Relaxed point defects in SnPb3Te4 (R-3m)

Each is one defect in a periodic cell, named by the atoms that it adds and removes. Nearby atoms may have rearranged, and its site needn't be the most stable one. Unless it was free, the lattice is the bulk crystal's, which may come from another functional.

One interstitial Te atom (Pb21Sn7Te29, charge +2), relaxed in r2SCAN+rVV10:
57
Lattice="-11.4085 3.952 0 -2.2817 11.856 0 -2.2817 -1.3173 -14.9092" pbc="T T T"
Sn -4.64 2.64 -14.89
Sn -4.651 10.493 -14.82
Te -10.076 7.326 -13.358
Te -6.811 1.302 -13.162
Te -13.675 5.284 -13.191
Te -4.549 5.27 -13.175
Te -13.666 13.191 -13.151
Te -8.823 4.735 -13.144
Te -6.801 9.244 -13.126
Te -11.658 9.738 -13.122
Pb -11.319 4.001 -11.298
Pb -13.625 8.008 -11.291
Pb -4.547 7.952 -11.277
Pb -6.87 11.844 -11.256
Pb -6.651 3.961 -11.061
Pb -11.41 12.047 -11.079
Pb -9.037 7.967 -10.573
Te -4.511 10.555 -9.382
Te -4.397 2.605 -9.325
Te -9.083 2.767 -9.312
Te -6.696 6.55 -9.271
Te -13.661 10.56 -9.346
Te -9.093 10.685 -9.273
Te -11.406 6.605 -9.25
Pb -13.671 13.206 -7.526
Pb -2.271 1.254 -7.434
Pb -6.798 1.435 -7.427
Pb -4.472 5.234 -7.404
Pb -9.128 5.275 -7.372
Pb -11.473 9.238 -7.413
Pb -6.797 9.323 -7.414
Te -11.38 3.934 -5.552
Te -6.817 3.951 -5.569
Te -9.093 7.902 -5.604
Te -4.502 7.923 -5.624
Te -11.388 11.898 -5.598
Te -6.834 11.902 -5.609
Te -2.227 3.959 -5.527
Pb -11.414 6.539 -3.799
Pb -6.794 6.639 -3.754
Pb -2.357 6.657 -3.761
Pb -9.078 10.501 -3.768
Pb -11.42 14.401 -3.811
Pb -4.649 10.55 -3.659
Pb -4.573 2.634 -3.649
Te -6.886 9.174 -1.937
Te -9.101 13.07 -1.894
Te -2.289 1.314 -1.794
Te -9.036 5.239 -1.819
Te -4.491 5.272 -1.837
Te -11.411 9.264 -1.836
Te -2.377 9.315 -1.836
Sn -9.586 7.627 -0.414
Sn -6.817 3.771 -0.138
Sn -4.522 7.887 -0.095
Sn -11.511 11.948 -0.108
Sn -6.844 11.915 -0.065

One interstitial Te atom (Pb21Sn7Te29, charge +4), loosely relaxed in r2SCAN+rVV10:
57
Lattice="-11.4085 3.952 0 -2.2817 11.856 0 -2.2817 -1.3173 -14.9092" pbc="T T T"
Sn -9.171 2.577 -14.853
Sn -4.641 10.47 -14.885
Sn -13.536 10.621 -14.849
Te -9.294 7.052 -14.497
Te -6.832 1.347 -13.096
Te -13.717 5.293 -13.06
Te -4.551 5.315 -13.109
Te -6.839 9.245 -13.091
Te -11.391 9.316 -13.064
Te -13.717 13.218 -13.099
Te -9.187 4.863 -12.737
Pb -11.437 11.889 -11.259
Pb -13.576 7.948 -11.206
Pb -4.563 7.939 -11.241
Pb -6.661 3.97 -11.098
Pb -6.983 11.802 -11.116
Pb -11.575 3.884 -11.038
Pb -9.112 7.965 -10.996
Te -4.458 2.636 -9.286
Te -9.096 2.651 -9.324
Te -11.438 6.628 -9.289
Te -6.804 6.649 -9.286
Te -13.664 10.598 -9.32
Te -9.197 10.568 -9.291
Te -4.673 10.507 -9.225
Pb -9.056 5.231 -7.542
Pb -4.487 5.292 -7.494
Pb -13.679 13.207 -7.52
Pb -2.301 1.243 -7.437
Pb -6.804 1.4 -7.425
Pb -11.488 9.199 -7.421
Pb -6.948 9.241 -7.417
Te -6.813 4.006 -5.561
Te -11.288 4.056 -5.617
Te -4.561 7.939 -5.557
Te -11.458 11.921 -5.609
Te -2.297 3.98 -5.51
Te -9.144 7.923 -5.539
Te -6.859 11.9 -5.52
Pb -9.059 2.596 -3.86
Pb -11.409 6.595 -3.781
Pb -2.386 6.582 -3.81
Pb -9.227 10.587 -3.77
Pb -4.349 10.596 -3.835
Pb -4.563 2.593 -3.736
Pb -6.878 6.661 -3.707
Te -6.782 9.504 -2.222
Te -2.208 9.288 -1.779
Te -9.129 13.22 -1.77
Te -2.259 1.388 -1.749
Te -9.14 5.256 -1.742
Te -4.577 5.35 -1.698
Te -11.41 9.245 -1.741
Sn -9.726 7.556 -0.205
Sn -4.088 7.791 -0.146
Sn -6.799 12.099 -0.058
Sn -2.376 3.914 -0.003

One interstitial Te atom (Pb21Sn7Te29, charge -2), loosely relaxed in r2SCAN+rVV10:
57
Lattice="-11.4085 3.952 0 -2.2817 11.856 0 -2.2817 -1.3173 -14.9092" pbc="T T T"
Te -7.195 8.922 -13.383
Te -13.307 12.861 -13.326
Te -6.806 1.291 -13.197
Te -9.188 5.134 -13.171
Te -4.609 5.26 -13.235
Te -13.726 5.746 -13.189
Te -11.397 9.212 -13.161
Te -4.541 10.476 -12.13
Pb -9.161 7.83 -11.254
Pb -4.612 0.232 -11.159
Pb -6.838 3.954 -11.242
Pb -4.528 7.65 -11.184
Pb -13.707 8.058 -11.209
Pb -11.307 11.846 -11.201
Pb -11.362 4.142 -10.997
Te -9.095 2.611 -9.363
Te -9.005 10.465 -9.382
Te -4.523 2.753 -9.27
Te -6.886 6.584 -9.339
Te -13.614 10.663 -9.256
Te -11.481 6.749 -9.236
Te -4.538 10.644 -8.857
Pb -9.138 5.285 -7.425
Pb -4.567 5.35 -7.418
Pb -11.391 9.304 -7.402
Pb -6.829 9.254 -7.361
Pb -9.111 13.167 -7.433
Pb -2.279 1.378 -7.309
Pb -13.694 13.22 -7.339
Te -6.86 3.941 -5.648
Te -2.253 4.065 -5.554
Te -9.14 7.845 -5.567
Te -11.388 3.97 -5.522
Te -4.558 7.911 -5.504
Te -6.864 11.849 -5.546
Te -11.352 11.9 -5.518
Pb -4.545 2.66 -3.71
Pb -6.872 6.537 -3.659
Pb -11.407 6.584 -3.671
Pb -2.304 6.588 -3.673
Pb -9.138 10.509 -3.707
Pb -4.577 10.564 -3.63
Pb -11.441 14.508 -3.635
Te -4.557 5.206 -1.917
Te -11.379 9.149 -1.878
Te -6.868 9.191 -1.888
Te -9.127 13.139 -1.924
Te -2.344 1.327 -1.822
Te -9.143 5.26 -1.76
Te -2.282 9.168 -1.805
Sn -6.811 3.834 -0.067
Sn -2.26 4.004 -0.055
Sn -4.726 7.781 -0.058
Sn -11.315 11.821 -0.101
Sn -2.372 11.754 -0.147
Sn -9.176 7.962 -0.018
Sn -6.892 11.794 -0.032

One interstitial Te atom (Pb21Sn7Te29, charge +3, atomic moments summing to 0.6 μB), loosely relaxed in r2SCAN+rVV10:
57
Lattice="-11.4085 3.952 0 -2.2817 11.856 0 -2.2817 -1.3173 -14.9092" pbc="T T T"
Sn -4.62 10.492 -14.887
Sn -9.164 2.61 -14.815
Sn -13.535 10.626 -14.839
Te -9.212 6.817 -14.678
Te -6.843 1.33 -13.101
Te -4.526 5.3 -13.081
Te -11.451 9.342 -13.053
Te -6.807 9.3 -13.063
Te -13.716 13.214 -13.1
Te -13.739 5.289 -13.034
Te -9.173 4.867 -12.633
Pb -9.11 7.913 -11.154
Pb -4.569 7.941 -11.232
Pb -13.559 7.967 -11.183
Pb -11.439 11.866 -11.242
Pb -6.652 3.927 -11.087
Pb -6.969 11.78 -11.146
Pb -11.591 3.893 -11.025
Te -4.458 2.631 -9.252
Te -9.102 2.681 -9.303
Te -11.425 6.626 -9.285
Te -6.814 6.644 -9.318
Te -9.189 10.536 -9.314
Te -13.678 10.599 -9.313
Te -4.69 10.518 -9.212
Pb -9.034 5.256 -7.507
Pb -4.509 5.277 -7.51
Pb -13.685 13.232 -7.52
Pb -2.284 1.261 -7.425
Pb -6.805 1.39 -7.449
Pb -11.473 9.211 -7.436
Pb -6.954 9.221 -7.433
Te -11.285 4.047 -5.621
Te -4.561 7.947 -5.555
Te -11.478 11.944 -5.627
Te -6.808 4.019 -5.538
Te -2.302 3.983 -5.516
Te -9.158 7.943 -5.513
Te -6.874 11.905 -5.527
Pb -9.044 2.615 -3.853
Pb -11.428 6.591 -3.765
Pb -2.371 6.574 -3.816
Pb -9.274 10.621 -3.776
Pb -4.36 10.604 -3.836
Pb -4.549 2.585 -3.733
Pb -6.869 6.718 -3.687
Te -6.815 9.587 -2.242
Te -9.161 5.258 -1.755
Te -11.442 9.25 -1.753
Te -2.21 9.295 -1.81
Te -2.276 1.381 -1.741
Te -4.535 5.362 -1.704
Te -9.128 13.252 -1.739
Sn -9.729 7.591 -0.181
Sn -4.022 7.783 -0.133
Sn -2.383 3.889 -0.001
Sn -6.818 12.006 -0.041

One interstitial Te atom (Pb21Sn7Te29, charge +1, atomic moments summing to 0.6 μB), relaxed in r2SCAN+rVV10:
57
Lattice="-11.4085 3.952 0 -2.2817 11.856 0 -2.2817 -1.3173 -14.9092" pbc="T T T"
Sn -4.633 2.636 -14.906
Sn -4.629 10.486 -14.826
Te -6.808 1.298 -13.152
Te -8.823 4.759 -13.161
Te -13.671 5.295 -13.221
Te -4.544 5.274 -13.167
Te -10.18 7.306 -13.192
Te -13.67 13.199 -13.152
Te -6.785 9.239 -13.105
Te -11.681 9.754 -13.13
Pb -4.524 0.038 -11.297
Pb -11.346 4.014 -11.322
Pb -4.516 7.947 -11.265
Pb -13.63 7.993 -11.288
Pb -6.668 3.941 -11.082
Pb -11.4 12.051 -11.073
Pb -8.941 8.007 -10.57
Te -4.508 10.564 -9.393
Te -4.401 2.621 -9.313
Te -9.11 2.781 -9.303
Te -11.369 6.606 -9.275
Te -13.658 10.548 -9.337
Te -9.095 10.721 -9.26
Te -6.654 6.523 -9.232
Pb -13.68 13.215 -7.523
Pb -2.228 1.287 -7.438
Pb -6.813 1.449 -7.42
Pb -4.456 5.236 -7.37
Pb -9.119 5.29 -7.372
Pb -11.426 9.239 -7.442
Pb -6.785 9.306 -7.424
Te -9.101 7.91 -5.593
Te -4.547 7.946 -5.627
Te -11.397 11.88 -5.632
Te -6.837 11.908 -5.621
Te -11.372 3.927 -5.548
Te -2.21 3.927 -5.532
Te -6.813 3.956 -5.535
Pb -2.343 6.637 -3.78
Pb -9.122 10.525 -3.792
Pb -11.414 14.407 -3.773
Pb -11.422 6.526 -3.747
Pb -6.825 6.61 -3.744
Pb -4.648 10.554 -3.684
Pb -4.553 2.614 -3.645
Te -9.065 5.145 -1.862
Te -6.893 9.19 -1.932
Te -11.497 9.293 -1.881
Te -9.094 13.065 -1.878
Te -2.282 1.302 -1.773
Te -4.526 5.274 -1.844
Te -2.399 9.272 -1.845
Sn -9.456 7.697 -0.512
Sn -6.81 3.782 -0.16
Sn -4.583 7.868 -0.068
Sn -11.554 11.921 -0.142
Sn -6.861 11.867 -0.017

Pb in place of one Te atom (Pb22Sn7Te27, charge +2), relaxed in r2SCAN+rVV10:
56
Lattice="-11.4085 3.952 0 -2.2817 11.856 0 -2.2817 -1.3173 -14.9092" pbc="T T T"
Sn -4.547 2.639 -14.862
Sn -6.841 6.44 -14.899
Sn -9.187 2.667 -14.798
Sn -13.641 10.545 -14.846
Pb -6.875 9.185 -13.441
Te -6.855 1.29 -13.152
Te -13.702 5.262 -13.153
Te -9.124 5.272 -13.13
Te -4.578 5.273 -13.138
Te -11.385 9.212 -13.136
Te -13.699 13.186 -13.124
Pb -6.866 3.945 -11.256
Pb -13.639 7.854 -11.279
Pb -11.439 11.859 -11.263
Pb -11.396 3.927 -11.215
Pb -8.972 7.973 -11.183
Pb -4.608 0.042 -11.118
Pb -4.703 7.872 -11.116
Te -4.561 2.561 -9.389
Te -13.755 10.558 -9.421
Te -9.116 2.634 -9.346
Te -6.852 6.538 -9.295
Te -11.395 6.622 -9.346
Te -9.143 10.535 -9.324
Te -4.574 10.535 -9.347
Pb -2.237 1.337 -7.495
Pb -11.443 9.229 -7.47
Pb -6.856 9.207 -7.467
Pb -13.67 13.159 -7.478
Pb -6.832 1.332 -7.428
Pb -9.191 5.227 -7.434
Pb -4.546 5.334 -7.378
Te -11.42 3.939 -5.562
Te -6.828 3.954 -5.563
Te -2.275 3.965 -5.564
Te -9.15 7.907 -5.599
Te -4.555 7.909 -5.591
Te -11.396 11.87 -5.565
Te -6.809 11.856 -5.547
Pb -4.536 2.567 -3.807
Pb -11.4 6.617 -3.667
Pb -6.898 6.627 -3.702
Pb -2.271 6.632 -3.693
Pb -9.15 10.5 -3.686
Pb -11.454 14.501 -3.717
Pb -4.562 10.531 -3.62
Te -2.299 1.314 -1.768
Te -9.091 5.282 -1.816
Te -11.417 9.228 -1.781
Te -6.841 9.223 -1.778
Te -2.228 9.224 -1.771
Te -9.068 13.155 -1.755
Te -4.561 5.438 -1.71
Sn -11.404 3.975 -0.086
Sn -6.901 11.912 -0.105
Sn -9.18 7.926 0.001

Pb in place of one Te atom (Pb22Sn7Te27, charge +4), loosely relaxed in r2SCAN+rVV10:
56
Lattice="-11.4085 3.952 0 -2.2817 11.856 0 -2.2817 -1.3173 -14.9092" pbc="T T T"
Sn -4.46 2.54 -14.881
Sn -11.368 6.719 -14.853
Pb -6.732 9.219 -14.899
Sn -13.818 10.509 -14.854
Sn -9.119 2.621 -14.826
Sn -9.541 10.748 -14.763
Sn -13.205 2.934 -14.721
Sn -6.868 6.063 -14.741
Te -6.879 1.331 -13.145
Te -4.558 5.126 -13.13
Te -9.164 5.18 -13.128
Te -13.631 5.328 -13.119
Te -11.509 9.234 -13.117
Te -13.641 13.162 -13.131
Pb -4.559 0.033 -11.101
Pb -11.404 3.893 -11.058
Pb -6.889 3.98 -11.117
Pb -9.225 7.91 -11.063
Pb -4.545 7.895 -11.131
Pb -11.331 11.893 -11.092
Pb -13.684 7.927 -11.041
Te -4.574 2.538 -9.369
Te -11.381 6.591 -9.354
Te -6.866 6.581 -9.364
Te -13.777 10.588 -9.412
Te -9.12 2.631 -9.321
Te -9.129 10.517 -9.349
Te -4.579 10.503 -9.346
Pb -9.075 5.282 -7.355
Pb -4.608 5.271 -7.369
Pb -6.837 9.174 -7.419
Pb -13.63 13.199 -7.399
Pb -2.331 1.313 -7.341
Pb -11.387 9.233 -7.294
Pb -9.167 13.181 -7.34
Te -11.398 3.946 -5.608
Te -6.849 3.929 -5.553
Te -2.308 3.922 -5.596
Te -9.145 7.898 -5.578
Te -4.537 7.868 -5.628
Te -6.869 11.839 -5.587
Te -11.412 11.843 -5.541
Pb -4.571 10.522 -3.806
Pb -4.553 2.498 -3.667
Pb -9.229 2.705 -3.662
Pb -6.714 6.666 -3.709
Pb -2.27 6.549 -3.644
Pb -11.41 6.605 -3.649
Pb -9.126 10.504 -3.619
Te -2.287 1.228 -1.859
Te -2.317 9.194 -1.855
Te -9.104 5.295 -1.79
Te -4.592 5.253 -1.801
Te -11.416 9.204 -1.79
Te -6.812 9.214 -1.799
Te -9.148 13.139 -1.78

Pb in place of one Te atom (Pb22Sn7Te27, charge -2), relaxed in r2SCAN+rVV10:
56
Lattice="-11.4085 3.952 0 -2.2817 11.856 0 -2.2817 -1.3173 -14.9092" pbc="T T T"
Sn -6.849 6.749 -14.791
Sn -9.021 10.483 -14.81
Sn -4.672 10.509 -14.799
Te -6.865 1.318 -13.133
Te -13.69 5.269 -13.133
Te -9.13 5.264 -13.139
Te -4.558 5.26 -13.142
Te -11.43 9.22 -13.147
Pb -6.848 9.231 -13.141
Te -13.683 13.165 -13.127
Pb -9.029 7.958 -11.332
Pb -4.683 7.967 -11.312
Pb -6.848 11.724 -11.326
Pb -6.833 3.945 -11.227
Pb -11.414 3.977 -11.23
Pb -13.695 7.917 -11.215
Pb -11.433 11.86 -11.232
Te -9.129 2.635 -9.354
Te -11.409 6.579 -9.351
Te -4.571 2.663 -9.338
Te -6.853 6.564 -9.336
Te -13.677 10.528 -9.341
Te -9.138 10.542 -9.324
Te -4.553 10.537 -9.34
Pb -2.258 1.336 -7.485
Pb -4.561 5.237 -7.48
Pb -11.438 9.239 -7.488
Pb -6.854 9.236 -7.452
Pb -9.117 13.166 -7.453
Pb -9.139 5.287 -7.449
Pb -13.712 13.16 -7.449
Te -11.43 3.947 -5.587
Te -2.279 3.945 -5.568
Te -6.847 3.958 -5.592
Te -9.104 7.909 -5.575
Te -4.559 7.916 -5.567
Te -6.846 11.836 -5.594
Te -11.408 11.855 -5.574
Pb -4.574 2.671 -3.651
Pb -11.408 6.569 -3.686
Pb -6.872 6.577 -3.65
Pb -2.302 6.602 -3.673
Pb -4.559 10.53 -3.676
Pb -9.104 10.557 -3.67
Pb -11.392 14.48 -3.642
Te -2.273 1.336 -1.807
Te -4.553 5.22 -1.81
Te -9.12 5.288 -1.797
Te -11.407 9.213 -1.793
Te -6.85 9.222 -1.799
Te -2.266 9.215 -1.819
Te -9.149 13.19 -1.806
Sn -6.85 3.954 -0.024
Sn -2.316 3.972 -0.014
Sn -9.13 7.884 -0.01
Sn -11.39 11.864 -0.012

Pb in place of one Te atom (Pb22Sn7Te27, charge +3, atomic moments summing to 0.4 μB), relaxed in r2SCAN+rVV10:
56
Lattice="-11.4085 3.952 0 -2.2817 11.856 0 -2.2817 -1.3173 -14.9092" pbc="T T T"
Sn -4.459 2.558 -14.903
Sn -11.367 6.692 -14.878
Sn -13.786 10.525 -14.899
Sn -9.146 2.631 -14.843
Sn -13.273 2.922 -14.752
Pb -6.817 9.203 -14.829
Sn -6.855 6.084 -14.695
Sn -9.543 10.763 -14.7
Te -6.891 1.357 -13.128
Te -9.173 5.196 -13.117
Te -4.554 5.163 -13.13
Te -13.665 5.334 -13.119
Te -11.508 9.237 -13.104
Te -13.668 13.172 -13.137
Pb -9.112 8.002 -11.189
Pb -6.87 11.786 -11.218
Pb -11.406 3.905 -11.07
Pb -6.871 3.996 -11.098
Pb -4.594 7.92 -11.145
Pb -11.358 11.902 -11.107
Pb -13.674 7.906 -11.031
Te -4.58 2.5 -9.411
Te -11.324 6.632 -9.394
Te -6.872 6.601 -9.357
Te -4.606 10.525 -9.356
Te -13.783 10.594 -9.412
Te -9.131 2.646 -9.322
Te -9.142 10.535 -9.349
Pb -6.847 1.336 -7.351
Pb -2.285 1.335 -7.394
Pb -4.602 5.25 -7.409
Pb -9.09 5.295 -7.357
Pb -6.845 9.207 -7.415
Pb -13.652 13.197 -7.42
Pb -11.381 9.236 -7.337
Te -6.849 3.946 -5.567
Te -2.302 3.942 -5.613
Te -11.414 3.958 -5.607
Te -9.148 7.918 -5.574
Te -4.56 7.877 -5.634
Te -11.421 11.867 -5.57
Te -6.835 11.865 -5.571
Pb -4.522 2.546 -3.684
Pb -11.434 6.601 -3.66
Pb -6.728 6.673 -3.708
Pb -4.536 10.518 -3.741
Pb -11.48 14.522 -3.659
Pb -2.257 6.595 -3.648
Pb -9.126 10.539 -3.636
Te -2.246 9.18 -1.852
Te -2.3 1.284 -1.847
Te -9.124 5.311 -1.781
Te -4.6 5.297 -1.78
Te -11.419 9.218 -1.806
Te -6.86 9.221 -1.797
Te -9.155 13.181 -1.792

Sn in place of one Te atom (Pb21Sn8Te27, charge +4), loosely relaxed in r2SCAN+rVV10:
56
Lattice="-11.4085 3.952 0 -2.2817 11.856 0 -2.2817 -1.3173 -14.9092" pbc="T T T"
Sn -4.465 2.553 -14.886
Sn -11.388 6.72 -14.856
Sn -13.817 10.518 -14.852
Sn -9.143 2.64 -14.836
Sn -9.506 10.746 -14.766
Sn -13.283 2.9 -14.729
Sn -6.876 6.125 -14.705
Te -6.885 1.347 -13.151
Te -4.569 5.142 -13.132
Te -9.177 5.199 -13.127
Te -13.653 5.324 -13.133
Te -11.513 9.251 -13.132
Te -13.673 13.168 -13.137
Pb -4.571 0.042 -11.116
Pb -11.423 3.903 -11.066
Pb -6.895 3.99 -11.112
Pb -13.681 7.923 -11.051
Pb -9.232 7.919 -11.069
Pb -4.545 7.905 -11.14
Pb -11.343 11.897 -11.104
Te -4.582 2.549 -9.377
Te -11.386 6.601 -9.359
Te -6.875 6.598 -9.371
Te -9.141 10.531 -9.354
Te -4.593 10.517 -9.35
Te -13.775 10.586 -9.414
Te -9.134 2.642 -9.324
Pb -2.339 1.329 -7.35
Pb -9.072 5.306 -7.365
Pb -4.614 5.267 -7.389
Pb -6.848 9.188 -7.426
Pb -13.648 13.198 -7.415
Pb -9.183 13.186 -7.353
Pb -11.392 9.248 -7.297
Te -6.86 3.939 -5.555
Te -2.318 3.946 -5.595
Te -11.4 3.96 -5.618
Te -9.154 7.914 -5.572
Te -4.557 7.864 -5.645
Te -6.886 11.872 -5.589
Te -11.428 11.859 -5.542
Pb -4.584 10.524 -3.87
Pb -4.56 2.53 -3.656
Pb -9.232 2.727 -3.654
Pb -11.412 6.615 -3.655
Pb -6.728 6.66 -3.706
Pb -2.289 6.559 -3.642
Pb -9.141 10.532 -3.62
Te -2.295 1.204 -1.854
Te -2.359 9.235 -1.851
Te -9.139 5.303 -1.787
Te -4.606 5.297 -1.784
Te -11.427 9.214 -1.802
Te -6.799 9.243 -1.804
Te -9.145 13.157 -1.782
Sn -4.494 10.515 -0.114

Te in place of one Pb atom (Pb20Sn7Te29, charge +2), loosely relaxed in r2SCAN+rVV10:
56
Lattice="-11.4085 3.952 0 -2.2817 11.856 0 -2.2817 -1.3173 -14.9092" pbc="T T T"
Sn -13.643 2.634 -14.86
Sn -6.855 6.559 -14.892
Sn -9.152 10.592 -14.881
Te -6.831 1.312 -13.154
Te -4.554 5.195 -13.196
Te -13.641 5.287 -13.161
Te -9.131 5.273 -13.163
Te -11.449 9.238 -13.195
Te -6.866 9.235 -13.136
Te -13.699 13.137 -13.147
Pb -6.861 3.95 -11.211
Pb -11.408 3.967 -11.213
Pb -13.685 7.916 -11.181
Pb -9.107 7.885 -11.221
Pb -4.559 7.957 -11.2
Pb -6.87 11.837 -11.226
Pb -11.388 11.864 -11.217
Te -11.405 6.576 -9.356
Te -13.69 10.548 -9.366
Te -9.116 10.532 -9.373
Te -4.55 10.521 -9.374
Te -9.084 2.598 -9.322
Te -4.557 2.678 -9.328
Te -6.884 6.574 -9.345
Pb -4.538 5.242 -7.469
Pb -2.269 1.336 -7.443
Pb -9.134 5.263 -7.441
Pb -11.413 9.23 -7.446
Pb -6.851 9.219 -7.448
Pb -13.694 13.169 -7.447
Pb -9.141 13.178 -7.433
Te -6.831 3.947 -5.597
Te -2.284 3.954 -5.59
Te -9.122 7.895 -5.603
Te -11.387 11.842 -5.582
Te -11.483 3.916 -5.512
Te -4.561 8.022 -5.479
Te -6.733 11.8 -5.506
Pb -9.119 2.642 -3.702
Pb -4.57 2.644 -3.681
Pb -11.381 6.576 -3.706
Pb -6.853 6.593 -3.699
Pb -2.291 6.571 -3.693
Pb -9.141 10.556 -3.693
Te -4.574 10.533 -3.531
Te -2.273 1.183 -1.888
Te -2.362 9.266 -1.858
Te -9.127 5.268 -1.789
Te -4.557 5.269 -1.792
Te -11.401 9.217 -1.794
Te -6.779 9.237 -1.845
Te -9.133 13.18 -1.808
Sn -6.848 3.953 -0.014
Sn -2.297 4.045 -0.001
Sn -9.17 7.861 -0.005
Sn -11.343 11.831 -0.009

Te in place of one Pb atom (Pb20Sn7Te29, charge +1, atomic moments summing to 0.6 μB), loosely relaxed in r2SCAN+rVV10:
56
Lattice="-11.4085 3.952 0 -2.2817 11.856 0 -2.2817 -1.3173 -14.9092" pbc="T T T"
Sn -4.564 2.705 -14.902
Sn -11.442 6.581 -14.89
Sn -6.816 6.572 -14.896
Sn -9.16 10.577 -14.864
Sn -15.92 14.463 -14.881
Te -6.836 1.312 -13.16
Te -4.555 5.182 -13.182
Te -13.649 5.292 -13.182
Te -9.12 5.266 -13.173
Te -11.368 9.19 -13.141
Te -6.832 9.223 -13.134
Te -13.693 13.137 -13.139
Pb -4.58 0.002 -11.219
Pb -11.393 3.958 -11.213
Pb -6.878 3.973 -11.205
Pb -13.667 7.905 -11.188
Pb -9.133 7.913 -11.232
Pb -4.572 7.944 -11.191
Pb -11.402 11.863 -11.218
Te -9.154 2.63 -9.38
Te -11.402 6.571 -9.351
Te -13.682 10.534 -9.359
Te -9.115 10.54 -9.378
Te -4.566 10.519 -9.382
Te -4.546 2.686 -9.345
Te -6.873 6.553 -9.327
Pb -4.563 5.269 -7.457
Pb -6.842 1.32 -7.436
Pb -2.302 1.342 -7.432
Pb -9.148 5.252 -7.439
Pb -11.412 9.227 -7.442
Pb -6.862 9.243 -7.442
Pb -13.695 13.172 -7.45
Te -6.911 11.892 -5.671
Te -2.275 3.95 -5.59
Te -6.834 3.954 -5.588
Te -9.125 7.877 -5.599
Te -11.406 11.853 -5.589
Te -11.506 3.891 -5.496
Te -4.562 8.039 -5.482
Pb -4.571 2.619 -3.691
Pb -11.403 6.585 -3.694
Pb -6.837 6.585 -3.696
Pb -2.286 6.599 -3.674
Pb -9.125 10.558 -3.703
Pb -11.415 14.498 -3.667
Te -4.594 10.544 -3.546
Te -2.27 1.152 -1.893
Te -6.743 9.259 -1.872
Te -9.115 5.273 -1.796
Te -4.556 5.261 -1.803
Te -11.399 9.221 -1.809
Te -9.119 13.157 -1.804
Te -2.169 9.156 -1.714
Sn -6.848 3.966 -0.008
Sn -11.399 11.862 -0.022

Te in place of one Sn atom (Pb48Sn15Te65, charge +2), relaxed in r2SCAN+rVV10:
128
Lattice="-18.2535 0 0 -9.1268 -15.808 0 -9.1268 5.2693 14.9092" pbc="T T T"
Sn -13.733 -15.804 0.001
Te -9.127 -15.798 0.003
Sn -20.538 -11.856 0.013
Sn -15.973 -11.853 0.014
Sn -11.426 -11.824 -0.001
Sn -18.257 -7.907 0.017
Sn -13.693 -7.904 0.001
Sn -4.563 -7.903 -0.001
Sn -15.963 -3.982 0.001
Sn -2.3 -3.972 0.003
Sn -13.652 -0.004 0
Sn -9.129 0.001 0.001
Te -16.05 -1.271 1.73
Te -2.211 -1.268 1.73
Te -22.82 -13.173 1.783
Te -18.255 -13.172 1.78
Te -13.692 -13.168 1.784
Te -9.128 -13.23 1.753
Te -20.541 -9.222 1.781
Te -15.974 -9.221 1.781
Te -11.407 -9.231 1.781
Te -6.851 -9.236 1.777
Te -18.26 -5.269 1.784
Te -13.7 -5.263 1.786
Te -9.129 -5.267 1.786
Te -4.563 -5.263 1.785
Te -11.419 -1.316 1.784
Te -6.838 -1.313 1.783
Pb -25.084 -14.487 3.71
Pb -20.534 -14.48 3.684
Pb -15.973 -14.477 3.683
Pb -11.426 -14.479 3.712
Pb -22.806 -10.543 3.686
Pb -18.256 -10.538 3.686
Pb -13.707 -10.535 3.689
Pb -9.127 -10.505 3.712
Pb -20.533 -6.597 3.685
Pb -15.984 -6.592 3.685
Pb -11.418 -6.596 3.666
Pb -6.841 -6.604 3.662
Pb -13.665 -2.653 3.711
Pb -4.589 -2.651 3.709
Pb -18.259 -2.649 3.71
Pb -9.127 -2.618 3.657
Te -25.106 -11.857 5.56
Te -20.538 -11.856 5.564
Te -15.972 -11.855 5.565
Te -11.405 -11.851 5.561
Te -22.832 -7.901 5.567
Te -18.256 -7.903 5.565
Te -13.683 -7.891 5.568
Te -9.129 -7.905 5.558
Te -20.544 -3.95 5.56
Te -6.838 -3.95 5.551
Te -15.97 -3.946 5.56
Te -11.415 -3.947 5.552
Te -18.256 0.002 5.567
Te -13.689 -0.006 5.562
Te -9.126 -0.008 5.563
Te -4.565 -0.005 5.561
Pb -18.255 -13.166 7.444
Pb -20.532 -9.229 7.449
Pb -15.981 -9.225 7.45
Pb -25.097 -9.248 7.451
Pb -11.422 -9.24 7.454
Pb -22.792 -5.275 7.456
Pb -18.256 -5.269 7.455
Pb -13.72 -5.263 7.456
Pb -9.128 -5.269 7.455
Pb -20.532 -1.314 7.463
Pb -15.979 -1.31 7.463
Pb -11.415 -1.291 7.462
Pb -6.838 -1.299 7.458
Pb -18.257 2.628 7.468
Pb -13.691 2.634 7.456
Pb -4.566 2.635 7.456
Te -31.947 -10.534 9.35
Te -27.387 -10.531 9.349
Te -22.823 -10.533 9.349
Te -18.255 -10.54 9.346
Te -22.83 -2.648 9.343
Te -18.255 -2.636 9.345
Te -13.681 -2.639 9.345
Te -20.54 1.316 9.346
Te -15.973 1.317 9.347
Te -29.671 -6.589 9.359
Te -25.095 -6.592 9.357
Te -20.541 -6.593 9.351
Te -15.969 -6.589 9.35
Te -27.381 -2.636 9.352
Te -25.108 1.312 9.35
Te -11.405 1.318 9.351
Pb -31.92 -7.885 11.2
Pb -22.847 -7.886 11.2
Pb -18.254 -7.888 11.2
Pb -29.669 -3.933 11.25
Pb -25.095 -3.942 11.246
Pb -20.528 -3.946 11.226
Pb -15.979 -3.942 11.227
Pb -27.384 -0.031 11.201
Pb -22.806 -0.003 11.223
Pb -18.256 0 11.225
Pb -13.704 0.005 11.226
Pb -25.087 3.938 11.2
Pb -20.541 3.939 11.229
Pb -15.978 3.942 11.229
Pb -11.426 3.946 11.203
Pb -27.385 -7.919 11.255
Te -29.673 -9.225 13.128
Te -25.094 -9.222 13.127
Te -31.949 -5.276 13.125
Te -27.382 -5.273 13.125
Te -22.812 -5.276 13.125
Te -18.253 -5.27 13.125
Te -29.658 -1.302 13.133
Te -25.106 -1.308 13.13
Te -20.539 -1.32 13.13
Te -15.971 -1.317 13.129
Te -22.821 2.627 13.128
Te -18.257 2.634 13.131
Te -13.691 2.633 13.128
Te -34.3 -9.27 13.178
Te -20.462 -9.267 13.179
Te -27.382 2.694 13.159
Sn -15.955 -6.563 14.907
Sn -18.254 -2.631 14.894
Sn -20.539 1.314 14.898
Sn -15.974 1.317 14.898
